Relaxed structures: P4/nmm CaHBr(001) on I-42d AgInSe2(103)

9 cells of CaHBr(001) on 2 of AgInSe2(103), with [100] along [3-1-1]; the film is strained by +3.3% and −2.4% in the plane and −0.6% along its normal. The learned potential PET-MAD placed the film on the substrate, for up to three pairs of terminations. DFT then relaxed up to 6 Å on each side of the interface, with the rest of the substrate held and the rest of the film rigid, and the same atoms of each slab alone.

The interface (28 Ag, 54 Br, 54 Ca, 54 H, 28 In and 56 Se atoms), relaxed in r2SCAN+rVV10:
274
Lattice="3.0641 10.9173 0 -12.2566 0 0 0 0 60.48" pbc="T T F"
Se -11.087 3.888 7.328
Se -4.958 3.888 7.328
Se -7.764 10.604 7.877
Se -1.635 10.604 7.877
Ag -9.318 5.346 8.234
Ag -3.19 5.346 8.234
Ag -9.723 2.006 8.535
Ag -3.595 2.006 8.535
In -6.594 8.928 9.259
In -0.465 8.928 9.259
Se -7.518 6.514 9.497
Se -1.389 6.514 9.497
In -6.042 4.297 9.583
In 0.086 4.297 9.583
Se -7.601 2.224 10.078
Se -1.472 2.224 10.078
Ag -11.834 0.203 10.224
Ag -5.705 0.203 10.224
Se -4.598 9.177 10.867
Se 1.53 9.177 10.867
Ag -9.39 6.953 11.396
Ag -3.261 6.953 11.396
Se -10.747 4.747 11.736
Se -4.619 4.747 11.736
In -9.122 2.746 12.112
In -2.994 2.746 12.112
Se -10.692 0.699 12.554
Se -4.564 0.699 12.554
In -6.128 9.532 12.967
In 0 9.532 12.967
Se -7.66 7.475 13.398
Se -1.532 7.475 13.398
Ag -6.128 5.363 13.793
Ag 0 5.363 13.793
Se -7.693 3.279 14.207
Se -1.565 3.279 14.207
Ag -6.128 1.194 14.62
Ag 0 1.194 14.62
Se -4.596 10 15.016
Se 1.532 10 15.016
In -9.192 7.943 15.446
In -3.064 7.943 15.446
Se -4.564 5.859 15.86
Se 1.565 5.859 15.86
In -9.192 3.774 16.273
In -3.064 3.774 16.273
Se -10.725 1.718 16.704
Se -4.596 1.718 16.704
Ag -6.128 10.523 17.099
Ag 0 10.523 17.099
Se -7.693 8.439 17.513
Se -1.565 8.439 17.513
Ag -6.128 6.354 17.926
Ag 0 6.354 17.926
Se -7.66 4.243 18.322
Se -1.532 4.243 18.322
In -6.128 2.186 18.753
In 0 2.186 18.753
Se -7.628 0.101 19.166
Se -1.5 0.101 19.166
In -9.192 8.934 19.579
In -3.064 8.934 19.579
Se -4.596 6.878 20.01
Se 1.532 6.878 20.01
Ag -9.192 4.766 20.405
Ag -3.064 4.766 20.405
Se -10.757 2.682 20.819
Se -4.629 2.682 20.819
Ag -9.192 0.597 21.232
Ag -3.064 0.597 21.232
Se -7.66 9.403 21.628
Se -1.532 9.403 21.628
In -6.128 7.346 22.059
In 0 7.346 22.059
Se -7.628 5.262 22.472
Se -1.5 5.262 22.472
In -6.128 3.177 22.885
In 0 3.177 22.885
Se -7.66 1.12 23.316
Se -1.532 1.12 23.316
Ag -9.192 9.926 23.712
Ag -3.064 9.926 23.712
Se -4.629 7.842 24.125
Se 1.5 7.842 24.125
Ag -9.262 5.68 24.533
Ag -2.907 5.885 24.681
Se -4.429 3.656 24.849
Se -10.922 3.699 25.048
In -9.306 1.692 25.229
In -2.988 1.547 25.425
Se -1.443 10.348 25.788
Se -7.757 10.573 25.785
In -6.151 8.6 26.15
In 0.11 8.327 26.262
Se -7.51 6.349 26.416
Se -1.196 6.053 26.695
Se -7.398 2.207 26.826
Ag -5.824 4.374 26.996
Ag 0.09 3.632 27.528
Se -1.873 1.866 27.799
In -3.354 6.772 27.812
Ag -2.986 10.891 27.811
In -9.437 6.309 28.088
Se -4.68 8.895 28.262
Ag -9.006 10.617 28.26
Se 1.572 8.541 28.401
In -4.083 2.688 28.929
In -8.575 1.984 29.095
Se -10.202 4.169 29.197
Se -4.699 5.148 29.248
Se -10.06 0.077 29.783
Se -5.984 1.42 30.03
Br -3.175 3.229 32.17
Br -7.04 4.514 32.243
Br -2.21 6.909 32.203
Br -5.934 8.113 32.232
Br 2.543 9.351 32.218
Br 0.465 2.174 32.303
Br -1.106 10.471 32.324
Br 1.515 5.785 32.35
Br -8.011 0.873 32.523
Ca -5.586 2.069 33.54
Ca -7.358 10.572 33.495
Ca -1.848 0.852 33.62
Ca -0.849 4.515 33.624
Ca -4.608 5.727 33.557
Ca -8.335 6.947 33.617
Ca 0.184 8.139 33.637
Ca -3.562 9.328 33.615
Ca -9.385 3.323 33.656
H -5.088 3.894 34.829
H -2.739 5.104 34.85
H -6.088 0.251 34.876
H 0.005 0.256 34.864
H -9.911 1.473 34.882
H -3.735 1.483 34.859
H -7.472 2.72 34.887
H -1.38 2.694 34.894
H 1.015 3.92 34.911
H -8.847 5.133 34.904
H -6.46 6.322 34.87
H -0.358 6.33 34.907
H -4.078 7.515 34.872
H 2.058 7.556 34.904
H -1.705 8.727 34.892
H -7.827 8.77 34.86
H -5.451 9.93 34.87
H 0.705 9.96 34.909
Ca -8.002 0.863 36.093
Ca 0.514 2.076 36.16
Ca -3.238 3.291 36.168
Ca -6.969 4.505 36.163
Ca 1.534 5.731 36.179
Ca -2.217 6.925 36.178
Ca -5.959 8.152 36.153
Ca 2.57 9.366 36.173
Ca -1.187 10.571 36.154
Br -1.869 0.868 37.462
Br -5.614 2.081 37.462
Br -9.36 3.294 37.462
Br -0.848 4.507 37.462
Br -4.593 5.72 37.462
Br -8.338 6.933 37.462
Br 0.173 8.146 37.462
Br -3.572 9.359 37.462
Br -7.317 10.572 37.462
Br -7.998 0.868 40.118
Br 0.514 2.081 40.118
Br -3.231 3.294 40.118
Br -6.976 4.507 40.118
Br 1.535 5.72 40.118
Br -2.21 6.933 40.118
Br -5.955 8.146 40.118
Br 2.557 9.359 40.118
Br -1.189 10.572 40.118
Ca -1.869 0.868 41.422
Ca -5.614 2.081 41.422
Ca -9.36 3.294 41.422
Ca -0.848 4.507 41.422
Ca -4.593 5.72 41.422
Ca -8.338 6.933 41.422
Ca 0.173 8.146 41.422
Ca -3.572 9.359 41.422
Ca -7.317 10.572 41.422
H -6.125 0.262 42.708
H 0.003 0.262 42.708
H -9.87 1.475 42.708
H -3.742 1.475 42.708
H -7.487 2.688 42.708
H -1.359 2.688 42.708
H -5.104 3.901 42.708
H 1.024 3.901 42.708
H -8.849 5.114 42.708
H -2.72 5.114 42.708
H -6.466 6.327 42.708
H -0.337 6.327 42.708
H -4.082 7.54 42.708
H 2.046 7.54 42.708
H -7.827 8.753 42.708
H -1.699 8.753 42.708
H -5.444 9.966 42.708
H 0.684 9.966 42.708
Ca -7.998 0.868 43.993
Ca 0.514 2.081 43.993
Ca -3.231 3.294 43.993
Ca -6.976 4.507 43.993
Ca 1.535 5.72 43.993
Ca -2.21 6.933 43.993
Ca -5.955 8.146 43.993
Ca 2.557 9.359 43.993
Ca -1.189 10.572 43.993
Br -1.869 0.868 45.297
Br -5.614 2.081 45.297
Br -9.36 3.294 45.297
Br -0.848 4.507 45.297
Br -4.593 5.72 45.297
Br -8.338 6.933 45.297
Br 0.173 8.146 45.297
Br -3.572 9.359 45.297
Br -7.317 10.572 45.297
Br -7.998 0.868 47.953
Br 0.514 2.081 47.953
Br -3.231 3.294 47.953
Br -6.976 4.507 47.953
Br 1.535 5.72 47.953
Br -2.21 6.933 47.953
Br -5.955 8.146 47.953
Br 2.557 9.359 47.953
Br -1.189 10.572 47.953
Ca -1.876 0.872 49.248
Ca -5.621 2.086 49.248
Ca -9.366 3.299 49.248
Ca -0.854 4.511 49.248
Ca -4.599 5.725 49.248
Ca -8.344 6.938 49.248
Ca 0.167 8.151 49.248
Ca -3.578 9.364 49.248
Ca -7.323 10.577 49.248
H -6.127 0.268 50.54
H -0.001 0.262 50.534
H -9.872 1.481 50.54
H -3.746 1.475 50.534
H -7.491 2.688 50.534
H -1.361 2.694 50.54
H -5.106 3.907 50.54
H 1.021 3.901 50.534
H -8.851 5.12 50.54
H -2.724 5.114 50.534
H -6.469 6.327 50.534
H -0.339 6.333 50.54
H -4.084 7.546 50.54
H 2.042 7.54 50.534
H -7.829 8.76 50.54
H -1.703 8.753 50.534
H -5.448 9.966 50.534
H 0.682 9.973 50.54
Ca -8 0.872 51.817
Ca 0.512 2.085 51.817
Ca -3.233 3.298 51.817
Ca -6.978 4.511 51.817
Ca 1.533 5.724 51.817
Ca -2.212 6.937 51.817
Ca -5.957 8.15 51.817
Ca 2.555 9.363 51.817
Ca -1.191 10.576 51.817
Br -1.872 0.874 53.169
Br -5.617 2.087 53.169
Br -9.362 3.3 53.169
Br -0.851 4.513 53.169
Br -4.596 5.726 53.169
Br -8.341 6.939 53.169
Br 0.171 8.152 53.169
Br -3.574 9.365 53.169
Br -7.319 10.578 53.169

The strained slab of P4/nmm CaHBr(001) alone (54 Br, 54 Ca and 54 H atoms), relaxed in r2SCAN+rVV10:
162
Lattice="3.0641 10.9173 0 -12.2566 0 0 0 0 34.56" pbc="T T F"
Br -7.995 0.87 6.818
Br 0.516 2.083 6.818
Br -3.229 3.296 6.818
Br -6.974 4.51 6.818
Br 1.537 5.722 6.818
Br -2.208 6.936 6.818
Br -5.953 8.149 6.818
Br 2.559 9.362 6.818
Br -1.186 10.575 6.818
Ca -1.867 0.87 8.166
Ca -5.612 2.083 8.166
Ca -9.357 3.296 8.166
Ca -0.846 4.509 8.166
Ca -4.591 5.722 8.166
Ca -8.336 6.936 8.166
Ca 0.176 8.149 8.166
Ca -3.569 9.362 8.166
Ca -7.314 10.575 8.166
H 0.005 0.264 9.446
H -3.74 1.477 9.446
H -7.485 2.69 9.446
H 1.027 3.903 9.446
H -2.718 5.116 9.446
H -6.463 6.329 9.446
H 2.048 7.542 9.446
H -1.697 8.755 9.446
H -5.442 9.968 9.446
H -6.122 0.262 9.452
H -9.867 1.475 9.452
H -1.355 2.688 9.452
H -5.1 3.901 9.452
H -8.845 5.114 9.452
H -0.334 6.327 9.452
H -4.079 7.54 9.452
H -7.824 8.753 9.452
H 0.687 9.966 9.452
Ca -7.995 0.869 10.738
Ca 0.517 2.082 10.738
Ca -3.228 3.295 10.738
Ca -6.973 4.508 10.738
Ca 1.538 5.721 10.738
Ca -2.207 6.934 10.738
Ca -5.952 8.147 10.738
Ca 2.559 9.36 10.738
Ca -1.185 10.573 10.738
Br -1.865 0.866 12.035
Br -5.61 2.079 12.035
Br -9.356 3.292 12.035
Br -0.844 4.505 12.035
Br -4.589 5.718 12.035
Br -8.334 6.931 12.035
Br 0.177 8.144 12.035
Br -3.568 9.357 12.035
Br -7.313 10.57 12.035
Br -7.994 0.866 14.691
Br 0.518 2.079 14.691
Br -3.227 3.292 14.691
Br -6.972 4.505 14.691
Br 1.539 5.718 14.691
Br -2.206 6.931 14.691
Br -5.951 8.144 14.691
Br 2.561 9.357 14.691
Br -1.185 10.57 14.691
Ca -1.865 0.866 15.995
Ca -5.61 2.079 15.995
Ca -9.356 3.292 15.995
Ca -0.844 4.505 15.995
Ca -4.589 5.718 15.995
Ca -8.334 6.931 15.995
Ca 0.177 8.144 15.995
Ca -3.568 9.357 15.995
Ca -7.313 10.57 15.995
H -6.121 0.26 17.28
H 0.007 0.26 17.28
H -9.866 1.473 17.28
H -3.738 1.473 17.28
H -7.483 2.686 17.28
H -1.355 2.686 17.28
H -5.1 3.899 17.28
H 1.028 3.899 17.28
H -8.845 5.112 17.28
H -2.716 5.112 17.28
H -6.462 6.325 17.28
H -0.333 6.325 17.28
H -4.078 7.538 17.28
H 2.05 7.538 17.28
H -7.823 8.751 17.28
H -1.695 8.751 17.28
H -5.44 9.964 17.28
H 0.688 9.964 17.28
Ca -7.994 0.866 18.566
Ca 0.518 2.079 18.566
Ca -3.227 3.292 18.566
Ca -6.972 4.505 18.566
Ca 1.539 5.718 18.566
Ca -2.206 6.931 18.566
Ca -5.951 8.144 18.566
Ca 2.561 9.357 18.566
Ca -1.185 10.57 18.566
Br -1.865 0.866 19.87
Br -5.61 2.079 19.87
Br -9.356 3.292 19.87
Br -0.844 4.505 19.87
Br -4.589 5.718 19.87
Br -8.334 6.931 19.87
Br 0.177 8.144 19.87
Br -3.568 9.357 19.87
Br -7.313 10.57 19.87
Br -7.994 0.866 22.526
Br 0.518 2.079 22.526
Br -3.227 3.292 22.526
Br -6.972 4.505 22.526
Br 1.539 5.718 22.526
Br -2.206 6.931 22.526
Br -5.951 8.144 22.526
Br 2.561 9.357 22.526
Br -1.185 10.57 22.526
Ca -1.871 0.871 23.821
Ca -5.617 2.084 23.821
Ca -9.362 3.297 23.821
Ca -0.85 4.51 23.821
Ca -4.595 5.723 23.821
Ca -8.34 6.936 23.821
Ca 0.171 8.149 23.821
Ca -3.574 9.362 23.821
Ca -7.319 10.575 23.821
H -6.123 0.266 25.112
H 0.003 0.26 25.107
H -9.868 1.479 25.112
H -3.742 1.473 25.107
H -7.487 2.686 25.107
H -1.357 2.692 25.112
H -5.102 3.905 25.112
H 1.025 3.899 25.107
H -8.847 5.119 25.112
H -2.72 5.112 25.107
H -6.465 6.325 25.107
H -0.335 6.332 25.112
H -4.08 7.545 25.112
H 2.046 7.538 25.107
H -7.825 8.758 25.112
H -1.699 8.751 25.107
H -5.444 9.964 25.107
H 0.686 9.971 25.112
Ca -7.996 0.87 26.39
Ca 0.516 2.083 26.39
Ca -3.229 3.296 26.39
Ca -6.974 4.509 26.39
Ca 1.537 5.722 26.39
Ca -2.208 6.935 26.39
Ca -5.953 8.148 26.39
Ca 2.559 9.361 26.39
Ca -1.187 10.574 26.39
Br -1.868 0.872 27.742
Br -5.613 2.085 27.742
Br -9.358 3.298 27.742
Br -0.847 4.511 27.742
Br -4.592 5.724 27.742
Br -8.337 6.937 27.742
Br 0.175 8.15 27.742
Br -3.57 9.363 27.742
Br -7.315 10.576 27.742

The interface (28 Ag, 54 Br, 54 Ca, 54 H, 28 In and 56 Se atoms), relaxed in r2SCAN+rVV10:
274
Lattice="3.0641 10.9173 0 -12.2566 0 0 0 0 60.48" pbc="T T F"
Se -7.92 5.29 6.938
Se -1.792 5.29 6.938
Se -7.592 1.26 8.067
Se -1.463 1.26 8.067
In -6.679 3.702 8.305
In -0.55 3.702 8.305
Se -4.521 8.097 9.144
Se 1.607 8.097 9.144
Ag -8.719 6.032 9.227
Ag -2.59 6.032 9.227
In -3.407 10.359 9.439
In 2.721 10.359 9.439
Se -10.79 4.041 9.884
Se -4.661 4.041 9.884
Ag -9.143 1.985 10.095
Ag -3.014 1.985 10.095
Se -7.444 10.679 10.846
Se -1.316 10.679 10.846
In -6.105 8.407 11.158
In 0.023 8.407 11.158
Se -7.677 6.401 11.592
Se -1.548 6.401 11.592
In -6.104 4.34 12.015
In 0.024 4.34 12.015
Se -7.696 2.307 12.374
Se -1.568 2.307 12.374
Ag -6.128 0.203 12.821
Ag 0 0.203 12.821
Se -4.629 9.036 13.235
Se 1.5 9.036 13.235
Ag -9.192 6.952 13.648
Ag -3.064 6.952 13.648
Se -10.725 4.84 14.044
Se -4.596 4.84 14.044
In -9.192 2.783 14.474
In -3.064 2.783 14.474
Se -10.692 0.699 14.887
Se -4.564 0.699 14.887
In -6.128 9.532 15.301
In 0 9.532 15.301
Se -7.66 7.475 15.732
Se -1.532 7.475 15.732
Ag -6.128 5.363 16.127
Ag 0 5.363 16.127
Se -7.693 3.279 16.541
Se -1.565 3.279 16.541
Ag -6.128 1.194 16.954
Ag 0 1.194 16.954
Se -4.596 10 17.349
Se 1.532 10 17.349
In -9.192 7.943 17.78
In -3.064 7.943 17.78
Se -4.564 5.859 18.194
Se 1.565 5.859 18.194
In -9.192 3.774 18.607
In -3.064 3.774 18.607
Se -10.725 1.718 19.038
Se -4.596 1.718 19.038
Ag -6.128 10.523 19.433
Ag 0 10.523 19.433
Se -7.693 8.439 19.847
Se -1.565 8.439 19.847
Ag -6.128 6.354 20.26
Ag 0 6.354 20.26
Se -7.66 4.243 20.656
Se -1.532 4.243 20.656
In -6.128 2.186 21.086
In 0 2.186 21.086
Se -7.628 0.101 21.5
Se -1.5 0.101 21.5
In -9.192 8.934 21.913
In -3.064 8.934 21.913
Se -4.596 6.878 22.344
Se 1.532 6.878 22.344
Ag -9.192 4.766 22.739
Ag -3.064 4.766 22.739
Se -10.757 2.682 23.153
Se -4.629 2.682 23.153
Ag -9.192 0.597 23.566
Ag -3.064 0.597 23.566
Se -7.66 9.403 23.962
Se -1.532 9.403 23.962
In -6.128 7.346 24.392
In 0 7.346 24.392
Se -7.687 5.302 24.83
Se -1.514 5.278 24.824
In 0.037 3.202 25.247
In -6.105 3.264 25.198
Se -1.497 1.122 25.603
Se -7.646 1.205 25.582
Ag -3.295 9.872 25.931
Ag -9.103 9.997 26.219
Se 1.577 7.794 26.45
Se -4.632 7.683 26.511
Ag -8.895 5.748 27.15
Se -4.512 3.742 27.17
Ag -2.6 5.696 27.189
Se -10.739 3.721 27.318
In -3.117 1.548 27.62
In -8.997 1.787 27.724
Se -1.478 10.24 27.865
In -0.358 7.91 28.13
In -6.632 8.04 28.073
Se -7.376 10.507 28.165
Ag -6.572 4.297 28.685
Ag -0.606 3.81 28.904
Ag -0.225 0.581 29.169
Ag -6.104 0.567 29.353
Se -7.87 6.415 29.438
Se -1.55 6.219 29.471
Se -2.13 1.95 29.906
Se -7.769 2.309 29.855
Br -2.118 10.803 32.543
Br -4.154 3.557 32.617
Br 0.652 5.939 32.629
Br -6.848 8.374 32.634
Br 1.672 9.587 32.565
Br -0.302 2.321 32.739
Br -7.89 4.721 32.692
Br -3.135 7.18 32.666
Br -8.942 1.042 32.793
Ca -2.771 1.097 33.913
Ca -6.516 2.307 33.974
Ca -1.746 4.742 33.977
Ca -5.498 5.947 33.996
Ca -9.234 7.156 33.977
Ca -0.72 8.369 33.952
Ca -4.479 9.576 34.012
Ca -8.225 10.778 34.037
Ca -10.245 3.521 34.053
H -0.92 0.474 35.247
H -4.635 1.689 35.218
H -2.267 2.908 35.23
H -1.232 6.56 35.246
H 1.143 7.775 35.239
H -2.584 8.987 35.244
H -0.218 10.199 35.212
H -7 0.481 35.262
H -10.775 1.692 35.309
H -8.372 2.913 35.281
H -5.998 4.118 35.262
H 0.119 4.144 35.273
H -3.614 5.336 35.254
H -9.745 5.355 35.28
H -7.365 6.556 35.263
H -4.984 7.758 35.277
H -8.741 8.961 35.268
H -6.348 10.159 35.295
Ca -8.893 1.084 36.544
Ca -0.394 2.305 36.534
Ca -4.128 3.512 36.53
Ca 0.635 5.952 36.549
Ca -3.106 7.158 36.538
Ca 1.648 9.584 36.547
Ca -2.081 10.8 36.54
Ca -7.87 4.732 36.555
Ca -6.856 8.361 36.57
Br -2.768 1.091 37.839
Br -6.513 2.304 37.839
Br -10.258 3.517 37.839
Br -1.747 4.73 37.839
Br -5.492 5.943 37.839
Br -9.237 7.156 37.839
Br -0.725 8.369 37.839
Br -4.471 9.582 37.839
Br -8.216 10.795 37.839
Br -8.896 1.091 40.495
Br -0.385 2.304 40.495
Br -4.13 3.517 40.495
Br -7.875 4.73 40.495
Br 0.636 5.943 40.495
Br -3.109 7.156 40.495
Br -6.854 8.369 40.495
Br 1.658 9.582 40.495
Br -2.087 10.795 40.495
Ca -2.768 1.091 41.799
Ca -6.513 2.304 41.799
Ca -10.258 3.517 41.799
Ca -1.747 4.73 41.799
Ca -5.492 5.943 41.799
Ca -9.237 7.156 41.799
Ca -0.725 8.369 41.799
Ca -4.471 9.582 41.799
Ca -8.216 10.795 41.799
H -7.024 0.484 43.084
H -0.896 0.484 43.084
H -10.769 1.697 43.084
H -4.641 1.697 43.084
H -8.386 2.91 43.084
H -2.257 2.91 43.084
H -6.003 4.123 43.084
H 0.126 4.123 43.084
H -9.748 5.336 43.084
H -3.619 5.336 43.084
H -7.364 6.549 43.084
H -1.236 6.549 43.084
H -4.981 7.762 43.084
H 1.147 7.762 43.084
H -8.726 8.975 43.084
H -2.598 8.975 43.084
H -6.343 10.188 43.084
H -0.215 10.188 43.084
Ca -8.896 1.091 44.37
Ca -0.385 2.304 44.37
Ca -4.13 3.517 44.37
Ca -7.875 4.73 44.37
Ca 0.636 5.943 44.37
Ca -3.109 7.156 44.37
Ca -6.854 8.369 44.37
Ca 1.658 9.582 44.37
Ca -2.087 10.795 44.37
Br -2.768 1.091 45.674
Br -6.513 2.304 45.674
Br -10.258 3.517 45.674
Br -1.747 4.73 45.674
Br -5.492 5.943 45.674
Br -9.237 7.156 45.674
Br -0.725 8.369 45.674
Br -4.471 9.582 45.674
Br -8.216 10.795 45.674
Br -8.896 1.091 48.33
Br -0.385 2.304 48.33
Br -4.13 3.517 48.33
Br -7.875 4.73 48.33
Br 0.636 5.943 48.33
Br -3.109 7.156 48.33
Br -6.854 8.369 48.33
Br 1.658 9.582 48.33
Br -2.087 10.795 48.33
Ca -2.774 1.095 49.625
Ca -6.519 2.308 49.625
Ca -10.264 3.521 49.625
Ca -1.753 4.734 49.625
Ca -5.498 5.947 49.625
Ca -9.243 7.16 49.625
Ca -0.732 8.373 49.625
Ca -4.477 9.586 49.625
Ca -8.222 10.799 49.625
H -7.026 0.491 50.916
H -0.9 0.484 50.91
H -10.771 1.704 50.916
H -4.644 1.697 50.91
H -8.39 2.91 50.91
H -2.259 2.917 50.916
H -6.004 4.13 50.916
H 0.122 4.123 50.91
H -9.749 5.343 50.916
H -3.623 5.336 50.91
H -7.368 6.549 50.91
H -1.238 6.556 50.916
H -4.983 7.769 50.916
H 1.143 7.763 50.91
H -8.728 8.982 50.916
H -2.602 8.976 50.91
H -6.347 10.189 50.91
H -0.217 10.195 50.916
Ca -8.899 1.094 52.194
Ca -0.387 2.308 52.194
Ca -4.132 3.52 52.194
Ca -7.877 4.734 52.194
Ca 0.634 5.947 52.194
Ca -3.111 7.16 52.194
Ca -6.856 8.373 52.194
Ca 1.656 9.586 52.194
Ca -2.089 10.799 52.194
Br -2.771 1.096 53.546
Br -6.516 2.309 53.546
Br -10.261 3.522 53.546
Br -1.749 4.735 53.546
Br -5.494 5.948 53.546
Br -9.239 7.161 53.546
Br -0.728 8.374 53.546
Br -4.473 9.588 53.546
Br -8.218 10.8 53.546
